Relaxed structures from a DFT study of Cu on Ga's site in GaAs (F-43m)

They can include metastable forms and reference structures, such as a clean host or a free molecule. Learned potentials proposed many of the starting structures, and made any amorphous part.

A periodic cell (As128CuGa127, charge -1, net moment 1 μB), relaxed in HSE06:
256
Lattice="-11.3671 11.3671 11.3671 11.3671 -11.3671 11.3671 11.3671 11.3671 -11.3671" pbc="T T T"
As 9.962 12.693 -9.958
Ga 11.399 8.586 -8.552
Ga 8.512 11.397 -8.511
As 7.106 7.112 -7.106
As 12.786 7.123 -7.11
As 9.94 9.954 -7.105
As 7.081 12.791 -7.08
Ga 5.688 5.688 -5.687
Ga 11.372 5.696 -5.69
Ga 8.53 8.534 -5.686
Ga 5.669 11.369 -5.669
Ga 8.519 14.21 -5.68
As 7.11 4.266 -4.266
As 12.788 4.267 -4.266
As 4.261 7.099 -4.26
As 9.947 7.108 -4.262
As 7.1 9.945 -4.259
As 9.944 12.787 -4.261
As 4.251 12.792 -4.25
Ga 11.368 2.843 -2.845
Ga 2.842 5.667 -2.842
Ga 8.528 5.685 -2.843
Ga 14.211 5.681 -2.839
Ga 5.681 8.522 -2.84
Ga 11.369 8.527 -2.842
Ga 2.834 11.367 -2.833
Ga 8.522 11.37 -2.841
Ga 5.675 14.217 -2.835
Ga 2.828 17.081 -2.827
As 4.258 4.245 -1.418
As 9.947 4.262 -1.421
As 15.63 4.258 -1.42
As 1.418 7.087 -1.418
As 7.102 7.1 -1.42
As 12.789 7.104 -1.419
As 4.258 9.942 -1.418
As 9.944 9.946 -1.42
As 1.417 12.794 -1.416
As 7.099 12.791 -1.419
As 4.255 15.644 -1.418
As 1.413 18.516 -1.413
Cu 0 0 0
Ga 5.678 0 0.001
Ga 11.367 0 0.001
Ga 17.057 0 0.001
Ga 2.817 2.782 -0.033
Ga 8.525 2.839 -0.001
Ga 14.21 2.839 0.003
Ga 19.919 2.781 0.034
Ga 0 5.649 0.001
Ga 5.678 5.671 -0.004
Ga 11.367 5.683 0.001
Ga 17.058 5.671 0.005
Ga 2.837 8.513 -0.002
Ga 8.522 8.523 0
Ga 0 11.367 0.001
Ga 5.678 11.367 0.001
Ga 2.837 14.22 0.003
Ga 0 17.085 0.001
As 7.105 -1.42 1.423
As 12.788 -1.421 1.424
As 18.474 -1.414 1.427
As 1.407 -1.324 1.408
As 4.262 1.414 1.428
As 9.946 1.42 1.424
As 15.629 1.42 1.423
As 1.414 4.218 1.414
As 18.478 4.244 1.419
As 7.105 4.259 1.421
As 12.787 4.262 1.422
As -1.418 7.087 1.419
As 4.255 7.089 1.419
As 9.946 7.104 1.421
As 1.417 9.94 1.417
As 7.099 9.943 1.42
As -1.417 12.794 1.417
As 4.258 12.792 1.419
As 9.944 12.787 1.421
As 1.418 15.647 1.419
As -1.414 18.516 1.414
Ga 5.686 -2.844 2.848
Ga 11.368 -2.844 2.846
Ga 17.054 -2.833 2.837
Ga 8.526 -0.003 2.846
Ga 14.209 0.002 2.846
Ga -0.033 2.783 2.817
Ga 5.681 2.833 2.838
Ga 11.366 2.843 2.846
Ga 17.048 2.843 2.848
Ga -2.842 5.667 2.843
Ga 2.828 5.653 2.828
Ga 8.524 5.681 2.84
Ga 14.207 5.685 2.844
Ga -0.002 8.513 2.838
Ga 5.675 8.516 2.836
Ga 11.365 8.527 2.843
Ga -2.834 11.367 2.834
Ga 2.834 11.366 2.834
Ga 8.522 11.364 2.842
Ga 0.003 14.22 2.838
Ga 5.681 14.211 2.842
Ga -2.827 17.081 2.828
Ga 2.842 17.067 2.843
Ga 2.855 -0.03 2.856
As 7.11 -4.266 4.267
As 12.788 -4.268 4.267
As 4.286 -1.424 4.286
As 9.948 -1.424 4.269
As 15.627 -1.422 4.268
As 1.427 1.414 4.262
As 7.108 1.421 4.268
As 12.787 1.423 4.269
As -1.419 4.245 4.258
As 4.261 4.254 4.262
As 9.947 4.267 4.266
As 15.625 4.266 4.267
As -4.261 7.099 4.262
As 1.419 7.089 4.255
As 7.1 7.101 4.258
As 12.788 7.108 4.263
As -1.418 9.942 4.258
As 4.251 9.942 4.251
As 9.944 9.947 4.263
As -4.25 12.792 4.251
As 1.419 12.792 4.258
As 7.1 12.788 4.26
As -1.418 15.644 4.255
As 4.261 15.635 4.261
Ga 5.688 -5.688 5.689
Ga 8.531 -2.851 5.693
Ga 2.848 -2.844 5.687
Ga 14.208 -2.845 5.687
Ga 0 0 5.678
Ga 5.698 -0.003 5.698
Ga 11.367 0 5.69
Ga 2.837 2.833 5.682
Ga 8.526 2.844 5.687
Ga 14.203 2.85 5.693
Ga -5.688 5.688 5.689
Ga -0.004 5.671 5.678
Ga 5.679 5.679 5.68
Ga 11.363 5.695 5.69
Ga -2.841 8.522 5.682
Ga 2.836 8.516 5.675
Ga 8.519 8.523 5.681
Ga -5.669 11.37 5.67
Ga 0 11.367 5.678
Ga 5.669 11.364 5.67
Ga -2.836 14.217 5.675
Ga 2.841 14.211 5.682
Ga 8.531 14.199 5.687
As 4.267 -4.266 7.11
As 9.949 -4.278 7.113
As 1.423 -1.42 7.106
As 7.117 -1.425 7.117
As 12.786 -1.425 7.11
As 4.267 1.421 7.109
As 9.949 1.425 7.11
As -4.267 4.266 7.11
As 1.42 4.259 7.105
As 7.106 4.267 7.107
As 12.786 4.277 7.113
As -7.106 7.112 7.107
As -1.42 7.1 7.102
As 4.258 7.1 7.101
As 9.948 7.121 7.11
As -4.259 9.945 7.101
As 1.42 9.943 7.099
As 7.081 9.943 7.081
As -7.081 12.791 7.082
As -1.419 12.791 7.099
As 4.26 12.788 7.101
As 9.94 12.78 7.107
As 7.107 15.621 7.107
Ga 8.54 -5.714 8.54
Ga 5.692 -2.851 8.532
Ga 11.37 -2.854 8.531
Ga 2.846 -0.003 8.526
Ga 8.533 -0.001 8.534
Ga -0.002 2.839 8.525
Ga 5.686 2.844 8.527
Ga 11.365 2.853 8.531
Ga -2.844 5.685 8.528
Ga 2.839 5.681 8.524
Ga 8.525 5.7 8.525
Ga -5.686 8.534 8.531
Ga -0.001 8.524 8.523
Ga 5.681 8.523 8.52
Ga 8.512 11.334 8.513
Ga -8.512 11.397 8.512
Ga -2.842 11.37 8.522
Ga 2.842 11.364 8.522
Ga -5.681 14.21 8.52
Ga 5.687 14.2 8.531
Ga 11.332 8.584 8.551
As 7.113 -4.278 9.949
As 4.269 -1.424 9.948
As 1.423 1.42 9.947
As 7.11 1.425 9.949
As -1.421 4.262 9.948
As 4.266 4.267 9.947
As 9.949 4.28 9.949
As -4.262 7.108 9.947
As 1.42 7.104 9.946
As 7.109 7.121 9.949
As -1.421 9.946 9.945
As 4.262 9.947 9.945
As -7.106 9.954 9.94
As -4.262 12.787 9.945
As 1.421 12.787 9.945
As 7.107 12.78 9.941
As 9.954 -7.15 9.955
As 9.95 -1.427 9.951
As 9.961 10.04 9.961
As -9.958 12.693 9.962
Ga 8.551 8.584 11.333
Ga 8.53 -2.854 11.37
Ga 2.845 -2.844 11.369
Ga 0 0 11.368
Ga 5.69 0 11.368
Ga -2.845 2.843 11.369
Ga 2.845 2.843 11.367
Ga 8.53 2.853 11.365
Ga -5.69 5.696 11.372
Ga 0 5.683 11.368
Ga 5.69 5.695 11.363
Ga -2.842 8.527 11.37
Ga 2.843 8.527 11.366
Ga -8.552 8.585 11.4
As 4.266 -4.268 12.788
As 1.423 -1.421 12.789
As 7.11 -1.425 12.786
As 4.269 1.423 12.787
As -4.266 4.267 12.788
As 1.422 4.262 12.788
As 7.113 4.277 12.786
As -7.11 7.123 12.786
As -1.42 7.104 12.789
As 4.263 7.108 12.788
Ga 5.686 -2.845 14.209
Ga 2.846 0.002 14.21
Ga 0.002 2.839 14.21
Ga 5.692 2.85 14.204
Ga -2.839 5.681 14.212
Ga 2.844 5.685 14.207
As 4.267 -1.422 15.627
As 1.423 1.42 15.63
As -1.42 4.258 15.63
As 4.267 4.266 15.625
Ga 2.848 2.843 17.049
Ga 2.837 -2.833 17.054
Ga 0 0 17.057
Ga 0.005 5.671 17.058
As 1.427 -1.414 18.474
As 1.419 4.244 18.478
Ga 0.034 2.781 19.92

A periodic cell (As128CuGa127, charge -1, net moment 1 μB), relaxed in HSE06:
256
Lattice="-11.3671 11.3671 11.3671 11.3671 -11.3671 11.3671 11.3671 11.3671 -11.3671" pbc="T T T"
Cu 11.362 11.363 -11.343
Ga 11.421 8.556 -8.535
Ga 8.555 11.421 -8.535
As 7.111 7.111 -7.107
As 12.791 7.1 -7.093
As 9.953 9.953 -7.119
As 7.099 12.792 -7.093
Ga 5.688 5.688 -5.687
Ga 11.372 5.683 -5.679
Ga 8.538 8.538 -5.694
Ga 5.682 11.372 -5.679
As 7.1 4.262 -4.261
As 12.789 4.258 -4.257
As 4.261 7.1 -4.261
As 9.944 7.105 -4.263
As 7.105 9.945 -4.263
As 4.258 12.789 -4.257
Ga 11.368 2.838 -2.839
Ga 17.064 2.832 -2.832
Ga 8.523 5.683 -2.843
Ga 14.213 5.678 -2.837
Ga 5.683 8.523 -2.843
Ga 11.368 8.525 -2.843
Ga 2.838 11.368 -2.839
Ga 8.524 11.368 -2.843
Ga 5.677 14.213 -2.837
Ga 2.832 17.064 -2.832
As 7.096 1.418 -1.419
As 12.79 1.418 -1.419
As 18.491 1.424 -1.417
As 4.231 4.231 -1.414
As 9.943 4.26 -1.421
As 15.634 4.258 -1.419
As 1.418 7.096 -1.419
As 7.092 7.093 -1.42
As 12.788 7.102 -1.42
As 4.26 9.944 -1.421
As 9.943 9.943 -1.421
As 1.417 12.791 -1.419
As 7.102 12.788 -1.42
As 4.258 15.635 -1.419
As 1.424 18.492 -1.417
Ga 11.367 0 0.001
Ga 17.07 0.004 -0.002
Ga 2.778 2.778 -0.008
Ga 8.519 2.838 -0.002
Ga 14.215 2.837 0.003
Ga 5.663 5.663 -0.002
Ga 11.366 5.68 -0.001
Ga 2.838 8.519 -0.002
Ga 8.518 8.519 -0.001
Ga -0.001 11.367 0.001
Ga 5.68 11.367 -0.001
Ga 2.837 14.215 0.003
Ga 0.004 17.071 -0.002
As 1.391 -1.381 1.382
As 7.095 -1.42 1.422
As 12.791 -1.42 1.421
As 18.499 -1.401 1.423
As -1.383 1.39 1.382
As 4.237 1.401 1.427
As 9.943 1.419 1.421
As 15.638 1.42 1.422
As 1.4 4.237 1.426
As 7.094 4.254 1.42
As 12.788 4.259 1.419
As -1.421 7.095 1.422
As 4.254 7.094 1.42
As 9.942 7.1 1.419
As 1.419 9.943 1.421
As 7.1 9.943 1.419
As -1.42 12.791 1.421
As 4.259 12.789 1.419
As 1.419 15.638 1.422
As -1.401 18.5 1.423
Ga 5.679 -2.847 2.849
Ga 11.367 -2.84 2.841
Ga 17.071 -2.827 2.832
Ga 2.816 -0.055 2.838
Ga 8.518 -0.002 2.842
Ga 14.215 0.002 2.841
Ga -0.055 2.816 2.837
Ga 5.664 2.828 2.833
Ga 11.366 2.839 2.84
Ga 17.054 2.846 2.849
Ga -2.847 5.68 2.849
Ga 2.827 5.664 2.833
Ga 8.518 5.678 2.838
Ga 14.207 5.683 2.841
Ga -0.003 8.519 2.841
Ga 5.678 8.518 2.838
Ga 11.363 8.524 2.841
Ga -2.84 11.367 2.841
Ga 2.838 11.366 2.84
Ga 8.524 11.364 2.841
Ga 0.002 14.215 2.841
Ga 5.682 14.208 2.841
Ga -2.827 17.072 2.831
Ga 2.846 17.054 2.849
As 1.415 1.415 4.25
As 7.107 -4.265 4.266
As 12.79 -4.261 4.26
As 4.27 -1.425 4.278
As 9.945 -1.421 4.263
As 15.637 -1.42 4.261
As 7.097 1.42 4.262
As 12.789 1.421 4.263
As -1.426 4.27 4.278
As 4.256 4.256 4.261
As 9.943 4.259 4.259
As 15.626 4.265 4.266
As -4.266 7.108 4.266
As 1.419 7.097 4.262
As 7.1 7.101 4.26
As 12.786 7.102 4.258
As -1.421 9.945 4.263
As 4.259 9.944 4.259
As 9.945 9.945 4.261
As -4.261 12.79 4.26
As 1.42 12.789 4.263
As 7.102 12.787 4.258
As -1.421 15.637 4.261
As 4.264 15.626 4.266
Ga 5.687 -5.688 5.689
Ga 2.848 -2.848 5.69
Ga 8.528 -2.846 5.687
Ga 14.213 -2.842 5.681
Ga 0 0 5.675
Ga 5.686 -0.006 5.691
Ga 11.367 0 5.683
Ga -2.849 2.848 5.69
Ga 2.829 2.829 5.675
Ga 8.521 2.841 5.681
Ga 14.206 2.845 5.688
Ga -5.688 5.687 5.689
Ga -0.006 5.686 5.69
Ga 5.678 5.679 5.68
Ga 11.364 5.682 5.68
Ga -2.846 8.528 5.687
Ga 2.84 8.521 5.681
Ga 8.523 8.523 5.683
Ga 0 11.367 5.683
Ga 5.681 11.365 5.68
Ga -2.842 14.213 5.681
Ga 2.845 14.206 5.687
As 7.107 -7.108 7.106
As 4.267 -4.268 7.113
As 9.947 -4.267 7.107
As 1.421 -1.421 7.105
As 7.11 -1.423 7.111
As 12.788 -1.422 7.104
As -1.422 1.421 7.105
As 4.261 1.422 7.104
As 9.945 1.422 7.104
As -4.268 4.267 7.113
As 1.421 4.261 7.104
As 7.104 4.265 7.105
As 12.787 4.267 7.107
As -1.423 7.11 7.111
As 4.265 7.104 7.105
As 9.948 7.102 7.097
As -4.267 9.947 7.107
As 1.421 9.945 7.104
As 7.102 9.949 7.097
As 12.791 9.939 7.094
As -1.423 12.789 7.104
As 4.266 12.787 7.107
As 9.939 12.791 7.094
Ga 8.533 -5.697 8.534
Ga 14.204 -5.695 8.526
Ga 5.688 -2.846 8.531
Ga 11.37 -2.847 8.526
Ga 2.842 -0.002 8.524
Ga 8.529 -0.001 8.529
Ga -0.002 2.842 8.524
Ga 5.683 2.843 8.524
Ga 11.364 2.847 8.526
Ga -2.846 5.689 8.531
Ga 2.842 5.683 8.524
Ga 8.528 5.693 8.525
Ga -5.697 8.534 8.534
Ga -0.002 8.529 8.529
Ga 5.692 8.528 8.525
Ga 11.351 8.543 8.529
Ga -2.847 11.37 8.526
Ga 2.847 11.364 8.526
Ga 8.542 11.352 8.529
Ga -5.695 14.205 8.526
As 7.108 -4.268 9.949
As 4.264 -1.421 9.947
As 9.949 -1.424 9.948
As 1.423 1.423 9.946
As 7.106 1.423 9.946
As -1.422 4.264 9.947
As 4.273 4.274 9.948
As 9.948 4.271 9.948
As -4.268 7.108 9.949
As 1.423 7.107 9.946
As -1.424 9.949 9.948
As 4.27 9.949 9.948
As 10.021 10.022 9.931
As 9.94 -7.124 9.952
As 7.134 7.134 9.952
As -7.123 9.94 9.952
Ga 8.545 -8.546 11.421
Ga 5.681 -5.682 11.373
Ga 11.363 -5.704 11.365
Ga 2.84 -2.841 11.368
Ga 8.529 -2.849 11.37
Ga -0.001 0 11.366
Ga 5.686 0 11.366
Ga -2.841 2.84 11.368
Ga 2.848 2.848 11.366
Ga 8.528 2.848 11.365
Ga -5.683 5.682 11.373
Ga 0 5.686 11.366
Ga 5.703 5.703 11.364
Ga -8.546 8.545 11.421
Ga -2.849 8.529 11.37
Ga 2.848 8.528 11.365
Ga 8.59 8.59 11.351
Ga -5.704 11.363 11.366
As 7.096 -7.097 12.791
As 4.258 -4.259 12.788
As 1.419 -1.42 12.788
As 7.107 -1.422 12.787
As -1.42 1.419 12.788
As 4.266 1.424 12.786
As -4.26 4.259 12.788
As 1.424 4.267 12.786
As 7.113 4.273 12.788
As -7.097 7.096 12.791
As -1.422 7.107 12.787
As 4.272 7.113 12.788
Ga 5.684 -2.841 14.208
Ga 2.842 0.003 14.208
Ga 0.003 2.843 14.208
Ga 5.688 2.848 14.206
Ga -2.841 5.684 14.208
Ga 2.848 5.689 14.206
As 4.264 -1.42 15.625
As 1.421 1.421 15.628
As -1.42 4.264 15.626
As 4.265 4.265 15.628
Ga 2.84 -2.841 17.046
Ga 5.682 0.001 17.049
Ga -2.841 2.84 17.046
Ga 0.001 5.682 17.049
Ga -0.001 0 17.055
Ga 2.842 2.842 17.052
As 4.259 -4.26 18.473
As 4.26 1.416 18.469
As 1.416 4.259 18.469
Ga 2.82 0.007 19.9
Ga 0.007 2.82 19.9
As 1.347 1.347 21.307

A periodic cell (As128CuGa127, charge -2), relaxed in HSE06:
256
Lattice="-11.3671 11.3671 11.3671 11.3671 -11.3671 11.3671 11.3671 11.3671 -11.3671" pbc="T T T"
Ga 11.424 8.557 -8.558
Ga 8.557 11.424 -8.558
As 7.111 7.111 -7.112
As 12.787 7.099 -7.099
As 9.951 9.951 -7.131
As 7.099 12.787 -7.099
Ga 5.692 5.692 -5.692
Ga 11.376 5.683 -5.683
Ga 8.542 8.542 -5.704
Ga 5.682 11.376 -5.683
As 7.108 4.267 -4.267
As 12.789 4.257 -4.258
As 4.266 7.108 -4.267
As 9.948 7.108 -4.269
As 7.108 9.948 -4.269
As 4.257 12.79 -4.258
Ga 5.678 2.848 -2.848
Ga 11.369 2.838 -2.839
Ga 17.071 2.825 -2.825
Ga 2.848 5.678 -2.848
Ga 8.529 5.689 -2.848
Ga 14.215 5.678 -2.838
Ga 5.689 8.529 -2.848
Ga 11.371 8.527 -2.849
Ga 2.838 11.369 -2.839
Ga 8.527 11.371 -2.849
Ga 5.678 14.215 -2.838
Ga 2.824 17.071 -2.825
As 1.371 1.371 -1.371
As 7.095 1.42 -1.421
As 12.791 1.419 -1.419
As 18.498 1.416 -1.416
As 4.267 4.268 -1.421
As 9.945 4.262 -1.422
As 15.636 4.259 -1.419
As 1.42 7.095 -1.421
As 7.109 7.109 -1.423
As 12.788 7.104 -1.422
As 4.262 9.945 -1.422
As 9.948 9.948 -1.425
As 1.418 12.791 -1.419
As 7.104 12.788 -1.422
As 4.258 15.636 -1.419
As 1.416 18.498 -1.416
Ga 2.809 2.809 -0.057
Cu 0 0 -0.001
Ga 5.657 0 0
Ga 11.367 0 0
Ga 17.076 0 0
Ga 8.517 2.84 -0.004
Ga 14.216 2.84 0.004
Ga 0 5.657 0
Ga 5.684 5.684 -0.01
Ga 11.367 5.683 0
Ga 2.839 8.518 -0.004
Ga 8.528 8.528 -0.002
Ga 0 11.367 0
Ga 5.683 11.367 0
Ga 2.839 14.216 0.004
Ga 0 17.076 0
As 1.37 -1.371 1.371
As 7.095 -1.421 1.42
As 12.791 -1.419 1.419
As 18.498 -1.416 1.416
As -1.371 1.371 1.371
As 4.236 1.416 1.416
As 9.942 1.419 1.419
As 15.638 1.42 1.42
As 1.416 4.236 1.416
As 7.097 4.259 1.419
As 12.789 4.262 1.421
As -1.421 7.095 1.42
As 4.258 7.098 1.419
As 9.945 7.104 1.422
As 1.418 9.942 1.419
As 7.104 9.945 1.422
As -1.419 12.791 1.419
As 4.262 12.789 1.421
As 1.42 15.639 1.42
As -1.416 18.498 1.416
Ga 5.678 -2.848 2.848
Ga 11.369 -2.839 2.839
Ga 17.071 -2.825 2.825
Ga 2.809 -0.058 2.809
Ga 8.517 -0.004 2.84
Ga 14.216 0.004 2.84
Ga -0.058 2.809 2.809
Ga 5.663 2.825 2.825
Ga 11.364 2.838 2.839
Ga 17.055 2.848 2.848
Ga -2.849 5.678 2.848
Ga 2.824 5.663 2.825
Ga 8.518 5.678 2.837
Ga 14.204 5.689 2.848
Ga -0.005 8.518 2.84
Ga 5.677 8.519 2.837
Ga 11.362 8.527 2.849
Ga -2.839 11.369 2.839
Ga 2.838 11.365 2.838
Ga 8.527 11.363 2.849
Ga 0.004 14.216 2.84
Ga 5.689 14.204 2.848
Ga -2.825 17.071 2.825
Ga 2.848 17.055 2.848
As 1.416 1.416 4.236
As 7.108 -4.267 4.267
As 12.789 -4.258 4.257
As 4.267 -1.421 4.268
As 9.945 -1.422 4.263
As 15.636 -1.419 4.259
As 7.097 1.419 4.259
As 12.789 1.421 4.263
As -1.421 4.268 4.268
As 4.255 4.255 4.255
As 9.944 4.257 4.257
As 15.625 4.267 4.267
As -4.267 7.108 4.267
As 1.418 7.098 4.259
As 7.1 7.1 4.258
As 12.786 7.108 4.269
As -1.422 9.945 4.263
As 4.257 9.944 4.257
As 9.946 9.946 4.272
As -4.258 12.79 4.257
As 1.421 12.789 4.263
As 7.108 12.786 4.269
As -1.419 15.636 4.259
As 4.266 15.626 4.267
Ga 5.692 -5.692 5.692
Ga 11.376 -5.683 5.683
Ga 2.848 -2.848 5.679
Ga 8.529 -2.848 5.689
Ga 14.215 -2.838 5.678
Ga 0 0 5.657
Ga 5.684 -0.01 5.684
Ga 11.367 0 5.683
Ga -2.849 2.848 5.678
Ga 2.824 2.825 5.663
Ga 8.518 2.837 5.678
Ga 14.204 2.848 5.689
Ga -5.693 5.692 5.692
Ga -0.01 5.684 5.684
Ga 5.674 5.675 5.675
Ga 11.357 5.683 5.683
Ga -2.849 8.529 5.689
Ga 2.837 8.519 5.678
Ga 8.518 8.519 5.688
Ga -5.684 11.376 5.683
Ga 0 11.367 5.683
Ga 5.682 11.357 5.683
Ga -2.838 14.215 5.678
Ga 2.848 14.204 5.689
As 7.111 -7.112 7.111
As 12.787 -7.099 7.099
As 4.266 -4.267 7.108
As 9.948 -4.269 7.108
As 1.42 -1.421 7.095
As 7.109 -1.423 7.109
As 12.788 -1.422 7.104
As -1.421 1.42 7.095
As 4.258 1.419 7.098
As 9.945 1.422 7.104
As -4.267 4.267 7.108
As 1.418 4.258 7.098
As 7.1 4.258 7.1
As 12.786 4.269 7.108
As -7.112 7.111 7.111
As -1.423 7.109 7.109
As 4.258 7.1 7.1
As 9.946 7.099 7.099
As -4.27 9.948 7.108
As 1.421 9.945 7.104
As 7.099 9.946 7.099
As -7.1 12.787 7.099
As -1.422 12.788 7.104
As 4.269 12.786 7.108
Ga 8.542 -5.704 8.542
Ga 5.689 -2.848 8.529
Ga 11.371 -2.849 8.527
Ga 2.839 -0.004 8.518
Ga 8.528 -0.002 8.528
Ga -0.005 2.84 8.518
Ga 5.677 2.837 8.519
Ga 11.362 2.849 8.527
Ga -2.849 5.689 8.529
Ga 2.837 5.678 8.519
Ga 8.518 5.688 8.519
Ga -5.705 8.542 8.542
Ga -0.003 8.528 8.528
Ga 5.688 8.519 8.519
Ga -2.85 11.371 8.527
Ga 2.849 11.363 8.527
Ga 11.424 -8.558 8.557
Ga 11.309 8.557 8.557
Ga 8.557 11.31 8.557
Ga -8.558 11.424 8.558
As 7.108 -4.269 9.948
As 4.262 -1.422 9.945
As 9.948 -1.425 9.948
As 1.418 1.419 9.942
As 7.104 1.422 9.945
As -1.422 4.263 9.945
As 4.257 4.257 9.944
As 9.946 4.272 9.946
As -4.27 7.108 9.948
As 1.421 7.104 9.945
As 7.099 7.099 9.947
As -1.425 9.948 9.948
As 4.271 9.946 9.946
As 9.951 -7.131 9.951
As -7.131 9.951 9.951
As 9.996 9.996 9.996
Ga 8.557 8.557 11.31
Ga 8.557 -8.558 11.424
Ga 5.682 -5.683 11.376
Ga 2.838 -2.839 11.369
Ga 8.527 -2.849 11.371
Ga 0 0 11.367
Ga 5.683 0 11.367
Ga -2.839 2.839 11.369
Ga 2.838 2.838 11.365
Ga 8.527 2.849 11.363
Ga -5.683 5.683 11.376
Ga -0.001 5.683 11.367
Ga 5.682 5.683 11.358
Ga -2.85 8.527 11.371
Ga 2.849 8.527 11.363
Ga -8.558 8.557 11.424
As 7.099 -7.099 12.787
As 4.257 -4.258 12.79
As 1.418 -1.419 12.791
As 7.104 -1.422 12.789
As -1.419 1.419 12.791
As 4.262 1.421 12.789
As -4.258 4.257 12.79
As 1.421 4.262 12.789
As 7.108 4.269 12.786
As -7.1 7.099 12.787
As -1.422 7.104 12.789
As 4.269 7.108 12.786
Ga 5.678 -2.838 14.215
Ga 2.839 0.004 14.216
Ga 0.004 2.84 14.216
Ga 5.689 2.848 14.205
Ga -2.838 5.678 14.215
Ga 2.848 5.689 14.205
As 4.258 -1.419 15.636
As 1.42 1.42 15.639
As -1.419 4.259 15.636
As 4.266 4.267 15.626
Ga 2.824 -2.825 17.071
Ga 0 0 17.076
Ga -2.825 2.825 17.071
Ga 2.848 2.848 17.055
As 1.416 -1.416 18.498
As -1.417 1.416 18.498
